Relaxed surfaces of Zr3O3N2 (Cm)

Miller indices refer to the conventional cell with roughly a = 10.6 Å, b = 4.1 Å, c = 10.7 Å, beta = 90.4°. A slab's termination, or an adsorbate's site, needn't be the most stable one. Unless it was free, the lattice is the bulk crystal's, which may come from another functional.

A (110) slab (12 N, 18 O and 18 Zr atoms), relaxed in r2SCAN with the first 16 atoms held:
48
Lattice="5.6735 0 0 -0.0673 10.6548 0 0 0 24.87" pbc="T T F"
O 2.567 1.427 11.285
N 2.635 5.195 11.32
O 3.115 8.68 11.513
Zr 3.689 3.391 11.719
Zr 4.161 6.626 11.908
Zr 4.161 10.645 11.917
O 5.127 1.853 12.265
O 5.139 4.759 12.277
O 0.335 7.224 12.616
O 0.275 10.051 12.599
Zr 1.345 1.361 12.987
Zr 1.345 5.311 12.997
Zr 1.767 8.63 13.166
N 2.257 3.261 13.341
N 2.872 6.857 13.585
N 2.802 10.53 13.567
N 4.177 5.171 7.52
O 4.157 1.45 7.561
O 4.723 8.689 7.816
Zr 5.068 3.404 8.082
Zr 5.486 6.627 8.207
Zr 5.479 10.628 8.231
O 0.969 1.856 8.334
O 0.863 4.758 8.657
O 1.813 7.229 8.664
O 1.712 10.081 8.823
Zr 2.776 1.367 9.144
Zr 2.769 5.311 9.195
Zr 3.192 8.632 9.341
N 3.712 3.283 9.561
N 4.313 6.845 9.783
N 4.267 10.535 9.778
O 1.05 1.417 15.039
N 1.114 5.203 15.075
O 1.6 8.659 15.26
Zr 2.202 3.368 15.578
Zr 2.665 6.636 15.782
Zr 2.66 10.639 15.796
O 3.622 1.845 16.092
O 3.611 4.77 16.159
O 4.497 7.238 16.4
O 4.399 10.018 16.502
Zr 5.61 1.361 16.724
Zr 5.621 5.295 16.7
Zr 0.326 8.624 16.867
N 0.676 3.283 17.024
N 1.283 6.831 17.335
N 1.229 10.514 17.284

A (010) slab (24 N, 36 O and 36 Zr atoms), relaxed in r2SCAN:
96
Lattice="10.5986 0 0 -0.072 10.6548 0 0 0 25.132" pbc="T T F"
O 1.855 7.207 7.147
O 0.998 1.83 7.209
O 8.988 1.49 7.528
N 9.035 5.151 7.455
N 4.508 6.884 7.545
O 9.611 8.691 7.534
N 4.409 10.498 7.51
Zr 3.019 1.377 7.574
N 3.832 3.301 7.561
Zr 3.067 5.306 7.6
Zr 10.508 6.619 7.619
Zr 3.388 8.631 7.616
O 1.764 10.048 7.638
Zr 10.46 10.636 7.635
Zr 10.094 3.401 7.683
O 1.045 4.772 7.73
Zr 8.269 1.378 9.448
O 7.168 10.074 9.438
Zr 5.204 10.639 9.43
O 3.493 1.423 9.539
O 6.249 1.857 9.476
Zr 4.709 3.386 9.477
O 6.265 4.776 9.471
N 3.568 5.23 9.539
Zr 8.279 5.307 9.464
Zr 5.23 6.661 9.463
N 9.959 6.841 9.524
O 7.238 7.237 9.484
Zr 8.751 8.642 9.46
N 9.881 10.568 9.545
N 9.32 3.29 9.556
O 4.049 8.688 9.563
O 8.814 1.443 11.527
N 3.95 3.282 11.546
N 8.878 5.208 11.528
O 1.9 7.242 11.547
O 9.41 8.691 11.515
N 4.546 10.545 11.543
Zr 0.003 0.011 11.601
Zr 2.988 1.373 11.587
O 0.963 1.87 11.563
Zr 10.024 3.408 11.595
O 0.973 4.775 11.611
Zr 2.982 5.337 11.576
Zr 10.525 6.63 11.585
N 4.616 6.877 11.558
Zr 3.434 8.647 11.596
O 1.839 10.068 11.616
Zr 5.303 0.011 13.531
Zr 8.288 1.373 13.545
Zr 4.724 3.408 13.537
O 6.272 4.775 13.521
Zr 5.226 6.63 13.547
Zr 8.733 8.647 13.536
O 7.138 10.068 13.516
O 3.515 1.443 13.605
O 6.262 1.87 13.569
N 9.249 3.282 13.586
N 3.579 5.208 13.604
Zr 8.281 5.337 13.556
N 9.915 6.877 13.574
O 7.199 7.242 13.585
O 4.111 8.691 13.617
N 9.845 10.545 13.589
O 8.792 1.423 15.593
N 4.021 3.29 15.576
N 8.867 5.23 15.593
N 4.66 6.841 15.608
O 1.938 7.237 15.648
O 9.348 8.688 15.569
N 4.582 10.568 15.587
Zr 2.97 1.378 15.684
O 0.949 1.857 15.656
Zr 10.008 3.386 15.655
O 0.966 4.776 15.661
Zr 2.98 5.307 15.668
Zr 10.529 6.661 15.669
Zr 3.452 8.642 15.672
O 1.869 10.074 15.694
Zr 10.503 10.639 15.702
Zr 4.795 3.401 17.449
O 6.345 4.772 17.402
Zr 8.366 5.306 17.532
Zr 5.209 6.619 17.513
Zr 8.688 8.631 17.516
O 7.063 10.048 17.494
Zr 5.161 10.636 17.497
Zr 8.318 1.377 17.558
O 3.689 1.49 17.604
N 9.132 3.301 17.571
N 9.807 6.884 17.587
O 4.312 8.691 17.598
N 9.708 10.498 17.622
N 3.736 5.151 17.677
O 6.297 1.83 17.923
O 7.154 7.207 17.985

A (20-3) slab (16 N, 24 O and 24 Zr atoms), relaxed in r2SCAN with the first 29 atoms held:
64
Lattice="4.0528 0 0 2.0264 19.0783 0 0 0 26.447" pbc="T T F"
O 4.053 2.416 11.016
N 4.053 10.911 11.18
Zr 4.053 4.469 11.284
N 2.026 17.297 11.309
Zr 2.026 10.285 11.468
Zr 4.053 0.439 11.68
Zr 4.053 16.925 11.842
Zr 2.026 7.04 11.997
N 2.026 0.003 12.118
Zr 4.053 12.892 12.138
O 4.053 6.563 12.244
O 4.053 14.949 12.449
O 2.026 12.311 12.474
O 2.026 9.028 13.028
O 4.053 4.05 13.419
N 4.053 0.772 13.925
O 4.053 17.099 13.975
N 2.026 6.515 14.14
Zr 2.026 0.073 14.244
N 4.053 12.901 14.269
Zr 4.053 5.889 14.427
Zr 4.053 15.121 14.639
Zr 2.026 12.529 14.802
Zr 4.053 2.644 14.957
Zr 2.026 8.496 15.098
N 2.026 14.685 15.077
O 2.026 2.167 15.203
O 4.053 7.916 15.433
O 2.026 10.553 15.409
O 4.053 12.81 7.616
O 2.026 6.744 7.993
N 4.053 9.38 8.11
N 2.026 2.787 8.28
N 2.026 15.387 8.274
Zr 2.026 8.674 8.412
Zr 4.053 14.569 8.492
Zr 2.026 4.897 8.797
Zr 4.053 2.329 8.867
Zr 4.053 11.312 8.936
N 4.053 4.475 9.228
O 2.026 10.874 9.332
Zr 2.026 17.21 9.255
O 4.053 0.268 9.393
O 4.053 16.794 9.614
O 4.053 13.502 10.17
O 2.026 8.394 10.481
N 2.026 5.168 11.014
O 4.053 4.674 16.026
O 4.053 18.726 16.351
N 4.053 15.429 16.875
O 2.026 12.712 17.048
N 4.053 2.178 17.133
Zr 2.026 14.817 17.104
N 2.026 8.457 17.199
Zr 2.026 1.556 17.491
Zr 2.026 10.615 17.535
Zr 4.053 8.059 17.676
Zr 4.053 17.466 17.856
Zr 4.053 4.242 17.961
O 2.026 16.823 18.144
N 4.053 10.151 18.154
O 2.026 3.671 18.331
O 4.053 6.205 18.47
O 2.026 0.133 18.861

A (100) slab (8 N, 12 O and 12 Zr atoms), relaxed in r2SCAN with the first 13 atoms held:
32
Lattice="4.0528 0 0 0 10.655 0 0 0 24.696" pbc="T T F"
N 0 0.071 10.209
N 0 3.745 10.258
Zr 2.026 7.216 10.335
Zr 2.026 3.984 10.862
Zr 2.026 10.62 10.889
O 2.026 5.857 11.897
O 2.026 8.763 11.864
O 2.026 0.57 12.799
O 2.026 3.397 12.845
Zr 2.026 5.317 13.912
Zr 2.026 9.267 13.886
Zr 2.026 2.001 14.386
O 0 9.209 14.42
O 0 0.352 7.53
O 0 3.5 7.548
Zr 0 5.12 8.709
Zr 0 9.408 8.685
Zr 0 1.95 8.782
O 2.026 9.195 9.147
N 2.026 5.377 9.234
N 0 7.332 9.544
O 2.026 1.899 9.623
N 0 5.386 14.512
N 2.026 7.362 14.933
O 0 1.928 15.072
N 2.026 0.082 15.515
N 2.026 3.759 15.608
Zr 0 7.236 15.838
Zr 0 4.142 16.092
Zr 0 10.479 16.069
O 0 8.883 17.104
O 0 5.775 17.18
